Relaxed surfaces of MnFe3N4 (P-43m)

Miller indices refer to the conventional cell with roughly a = 4.2 Å. A slab's termination, or an adsorbate's site, needn't be the most stable one. Unless it was free, the lattice is the bulk crystal's, which may come from another functional.

A (110) slab (9 Fe, 3 Mn and 12 N atoms, net moment 1.2 μB), relaxed in r2SCAN with the first 12 atoms held:
24
Lattice="4.4006 0 0 0 6.2856 0 0 0 22.166" pbc="T T F"
N 1.255 3.213 5.895
N 1.233 6.284 5.943
Fe 2.181 4.783 6.051
Fe 1.958 1.639 6.194
Fe 0.052 0.102 7.424
N 3.3 1.651 7.449
Mn 0.081 3.197 7.424
N 3.382 4.763 7.481
Fe 2.2 1.664 9.041
N 1.109 3.214 9.032
Fe 2.2 4.807 9.041
N 1.109 0.114 9.051
Mn 0.025 0.108 10.646
N 3.305 1.682 10.56
Fe 0.01 3.255 10.605
N 3.305 4.821 10.62
N 1.226 0.093 12.201
Fe 2.29 1.683 12.203
N 1.159 3.272 12.199
Fe 2.271 4.821 12.226
Fe 4.246 0.101 13.481
Mn 4.353 3.246 13.582
N 3.427 4.784 13.721
N 3.46 1.776 13.75

A (110) slab with CO2H added as an adsorbate (1 C, 18 Fe, 1 H, 6 Mn, 24 N and 2 O atoms, net moment 6.2 μB), relaxed in r2SCAN with the first 24 atoms held:
52
Lattice="4.4006 6.2856 0 -4.4006 6.2856 0 0 0 22.166" pbc="T T F"
N -0.964 1.788 5.903
N -1.001 4.805 5.941
N -0.964 8.074 5.903
N -1.001 11.091 5.941
Mn -0.074 3.263 6.075
Mn -0.074 9.548 6.075
Fe -0.169 6.403 6.175
Fe 4.232 6.403 6.175
Fe -2.157 4.846 7.433
Fe 2.243 4.846 7.433
Fe -2.139 7.984 7.444
Fe 2.261 7.984 7.444
N 1.139 3.293 7.458
N -3.212 6.397 7.481
N 1.189 6.397 7.481
N 1.139 9.579 7.458
N -1.109 4.848 9.032
N 3.292 4.848 9.032
Mn 0 0.124 9.054
N -1.109 1.685 9.075
Fe 0 3.266 9.054
Mn 0 6.409 9.054
N -1.109 7.971 9.075
Fe 0 9.552 9.054
N 1.107 3.258 10.642
Fe -2.175 4.819 10.624
Fe 2.216 4.831 10.632
N -3.241 6.438 10.592
N 1.105 6.409 10.618
Fe -2.184 8.005 10.625
Fe 2.199 7.96 10.63
N 1.059 9.526 10.692
Fe 0.037 0.148 12.118
N -1.118 1.664 12.191
N -1.099 4.785 12.239
Fe 0.013 6.359 12.22
N -1.007 8.028 12.178
Mn 0.018 9.566 12.2
N -1.035 11.045 12.234
Mn 0.021 3.228 12.253
Fe -2.436 7.916 13.435
Fe -2.458 4.743 13.511
N 1.056 9.417 13.622
N 1.211 6.257 13.662
Fe 2.089 7.891 13.706
N 1.142 3.179 13.821
Fe 2.17 4.766 13.821
N -3.402 6.347 14.104
C 4.281 6.365 14.826
H 0.002 2.036 14.851
O -0.648 1.328 15.142
O 3.591 5.387 15.181

A (110) slab (18 Fe, 6 Mn and 24 N atoms, net moment 6.9 μB), relaxed in r2SCAN with the first 24 atoms held:
48
Lattice="4.4006 6.2856 0 -4.4006 6.2856 0 0 0 22.166" pbc="T T F"
N -0.964 1.788 5.903
N -1.001 4.805 5.941
N -0.964 8.074 5.903
N -1.001 11.091 5.941
Mn -0.074 3.263 6.075
Mn -0.074 9.548 6.075
Fe -0.169 6.403 6.175
Fe 4.232 6.403 6.175
Fe -2.157 4.846 7.433
Fe 2.243 4.846 7.433
Fe -2.139 7.984 7.444
Fe 2.261 7.984 7.444
N 1.139 3.293 7.458
N -3.212 6.397 7.481
N 1.189 6.397 7.481
N 1.139 9.579 7.458
N -1.109 4.848 9.032
N 3.292 4.848 9.032
Mn 0 0.124 9.054
N -1.109 1.685 9.075
Fe 0 3.266 9.054
Mn 0 6.409 9.054
N -1.109 7.971 9.075
Fe 0 9.552 9.054
Fe -2.185 4.838 10.62
Fe 2.204 4.83 10.616
N -3.263 6.438 10.601
N 1.116 6.418 10.611
Fe -2.195 7.995 10.622
Fe 2.211 7.964 10.624
N 1.094 3.252 10.651
N 1.085 9.529 10.679
Fe 0.071 0.101 12.211
N -1.047 1.667 12.165
Mn 0.037 3.237 12.245
N -1.014 4.803 12.204
Fe 0.081 6.423 12.248
N -1.02 8.05 12.181
Mn 0.074 9.533 12.231
N -1.015 11.027 12.191
Fe -2.377 4.778 13.435
Fe -2.395 7.967 13.496
Fe 1.998 7.95 13.476
Fe 2.174 4.783 13.637
N 1.187 3.25 13.736
N -3.145 6.298 13.723
N 1.274 6.287 13.718
N 1.059 9.546 13.685

A (110) slab with CO2H added as an adsorbate (1 C, 18 Fe, 1 H, 6 Mn, 24 N and 2 O atoms, net moment 8.4 μB), relaxed in r2SCAN with the first 24 atoms held:
52
Lattice="4.4006 6.2856 0 -4.4006 6.2856 0 0 0 22.166" pbc="T T F"
N -0.964 1.788 5.903
N -1.001 4.805 5.941
N -0.964 8.074 5.903
N -1.001 11.091 5.941
Mn -0.074 3.263 6.075
Mn -0.074 9.548 6.075
Fe -0.169 6.403 6.175
Fe 4.232 6.403 6.175
Fe -2.157 4.846 7.433
Fe 2.243 4.846 7.433
Fe -2.139 7.984 7.444
Fe 2.261 7.984 7.444
N 1.139 3.293 7.458
N -3.212 6.397 7.481
N 1.189 6.397 7.481
N 1.139 9.579 7.458
N -1.109 4.848 9.032
N 3.292 4.848 9.032
Mn 0 0.124 9.054
N -1.109 1.685 9.075
Fe 0 3.266 9.054
Mn 0 6.409 9.054
N -1.109 7.971 9.075
Fe 0 9.552 9.054
Fe -2.173 4.838 10.635
Fe 2.191 4.845 10.605
N -3.261 6.426 10.612
N 1.135 6.454 10.619
Fe -2.184 7.977 10.622
Fe 2.228 7.994 10.646
N 1.084 3.243 10.668
N 1.074 9.54 10.679
N -1.032 1.763 12.223
Mn 0.063 3.244 12.226
N -1.034 4.731 12.234
Fe 0.069 6.362 12.232
N -0.998 7.993 12.177
Mn -0.003 9.536 12.178
N -0.994 11.065 12.18
Fe 0.106 0.159 12.251
Fe 2.031 4.773 13.413
Fe -2.406 7.919 13.482
N 1.056 9.47 13.554
N 1.067 3.246 13.655
Fe -2.249 4.721 13.743
N -3.127 6.259 13.726
N 1.336 6.322 13.671
Fe 2.179 7.994 13.785
O -1.321 2.109 15.489
O -1.356 4.366 15.468
C -1.083 3.247 15.972
H -0.585 3.263 16.951

A (110) slab (18 Fe, 6 Mn and 24 N atoms, net moment 7.2 μB), relaxed in r2SCAN with the first 24 atoms held:
48
Lattice="4.4006 6.2856 0 -4.4006 6.2856 0 0 0 22.166" pbc="T T F"
N -0.964 1.788 5.903
N -1.001 4.805 5.941
N -0.964 8.074 5.903
N -1.001 11.091 5.941
Mn -0.074 3.263 6.075
Mn -0.074 9.548 6.075
Fe -0.169 6.403 6.175
Fe 4.232 6.403 6.175
Fe -2.157 4.846 7.433
Fe 2.243 4.846 7.433
Fe -2.139 7.984 7.444
Fe 2.261 7.984 7.444
N 1.139 3.293 7.458
N -3.212 6.397 7.481
N 1.189 6.397 7.481
N 1.139 9.579 7.458
N -1.109 4.848 9.032
N 3.292 4.848 9.032
Mn 0 0.124 9.054
N -1.109 1.685 9.075
Fe 0 3.266 9.054
Mn 0 6.409 9.054
N -1.109 7.971 9.075
Fe 0 9.552 9.054
Fe -2.195 4.836 10.612
Fe 2.208 4.836 10.614
N -3.272 6.43 10.615
N 1.138 6.436 10.605
Fe -2.187 7.974 10.625
Fe 2.206 7.997 10.621
N 1.083 3.243 10.676
N 1.068 9.545 10.687
Fe 0.083 0.139 12.25
N -1.029 1.747 12.186
Mn 0.053 3.244 12.222
N -1.031 4.753 12.191
Fe 0.075 6.387 12.224
N -1.032 7.988 12.19
Mn 0.011 9.515 12.229
N -0.995 11.056 12.195
Fe 2.017 4.734 13.441
Fe -2.434 7.945 13.483
Fe 1.967 7.932 13.479
Fe -2.278 4.765 13.604
N 1.009 3.235 13.694
N -3.148 6.279 13.734
N 1.249 6.258 13.725
N 1.09 9.513 13.664

A (110) slab with CO2H added as an adsorbate (1 C, 18 Fe, 1 H, 6 Mn, 24 N and 2 O atoms, net moment 1.9 μB), relaxed in r2SCAN with the first 24 atoms held:
52
Lattice="4.4006 6.2856 0 -4.4006 6.2856 0 0 0 22.166" pbc="T T F"
N 1.255 3.213 5.895
N -3.168 6.284 5.943
N 1.233 6.284 5.943
N 1.255 9.498 5.895
Fe -2.22 4.783 6.051
Fe 2.181 4.783 6.051
Fe -2.442 7.925 6.194
Fe 1.958 7.925 6.194
Fe 0.052 0.102 7.424
N -1.101 1.651 7.449
Mn 0.081 3.197 7.424
Fe 0.052 6.388 7.424
N -1.101 7.937 7.449
Mn 0.081 9.483 7.424
N -1.019 4.763 7.481
N -1.019 11.049 7.481
N 1.109 3.214 9.032
Fe -2.2 4.807 9.041
Fe 2.2 4.807 9.041
Fe -2.2 7.95 9.041
Fe 2.2 7.95 9.041
N 1.109 9.5 9.032
N -3.292 6.4 9.051
N 1.109 6.4 9.051
Mn 0.005 0.099 10.621
N -1.088 1.68 10.555
Fe 0.021 3.256 10.616
N -1.1 4.817 10.623
Mn -0.015 6.397 10.598
N -1.118 7.973 10.582
Fe 0.009 9.533 10.623
N 3.278 4.806 10.654
N 1.153 3.274 12.238
Fe -2.2 4.811 12.181
Fe 2.198 4.859 12.202
N -3.204 6.398 12.17
N 1.136 6.382 12.168
Fe 2.251 7.944 12.178
N 1.141 9.536 12.202
Fe -2.098 7.965 12.276
Fe 4.222 6.482 13.417
Mn -0.109 3.288 13.577
N -1.071 4.805 13.656
Mn -0.071 9.505 13.657
N -0.993 1.821 13.755
Fe 0.046 6.297 13.753
N -0.891 7.951 13.778
N 3.236 4.901 14.05
C 2.51 5.221 15.144
O 1.367 5.73 15.172
H -0.485 10.898 16.253
O 3.027 4.974 16.361

A (110) slab with CO2H added as an adsorbate (1 C, 18 Fe, 1 H, 6 Mn, 24 N and 2 O atoms, net moment 1.8 μB), relaxed in r2SCAN with the first 24 atoms held:
52
Lattice="4.4006 6.2856 0 -4.4006 6.2856 0 0 0 22.166" pbc="T T F"
N 1.255 3.213 5.895
N -3.168 6.284 5.943
N 1.233 6.284 5.943
N 1.255 9.498 5.895
Fe -2.22 4.783 6.051
Fe 2.181 4.783 6.051
Fe -2.442 7.925 6.194
Fe 1.958 7.925 6.194
Fe 0.052 0.102 7.424
N -1.101 1.651 7.449
Mn 0.081 3.197 7.424
Fe 0.052 6.388 7.424
N -1.101 7.937 7.449
Mn 0.081 9.483 7.424
N -1.019 4.763 7.481
N -1.019 11.049 7.481
N 1.109 3.214 9.032
Fe -2.2 4.807 9.041
Fe 2.2 4.807 9.041
Fe -2.2 7.95 9.041
Fe 2.2 7.95 9.041
N 1.109 9.5 9.032
N -3.292 6.4 9.051
N 1.109 6.4 9.051
Mn 0.004 0.101 10.616
N -1.091 1.676 10.561
Fe 0.015 3.249 10.614
N -1.103 4.816 10.627
N 3.294 4.798 10.641
Mn -0.001 6.397 10.632
N -1.113 7.979 10.569
Fe 0.022 9.528 10.619
N 1.105 3.283 12.246
Fe -2.189 4.817 12.189
Fe 2.221 4.821 12.196
N -3.231 6.381 12.181
N 1.181 6.37 12.212
Fe 2.312 7.928 12.223
Fe -2.168 7.983 12.209
N 1.198 9.518 12.179
Fe -0.206 6.365 13.484
Fe 4.203 6.468 13.458
Mn -0.001 9.488 13.625
N -1.069 4.752 13.672
N -0.986 8.03 13.733
N -0.882 1.872 13.762
Mn 0.044 3.338 13.78
N 3.258 4.842 14.029
O 1.305 4.2 15.11
C 2.46 4.687 15.099
H 3.771 5.487 16.19
O 2.902 5.081 16.305
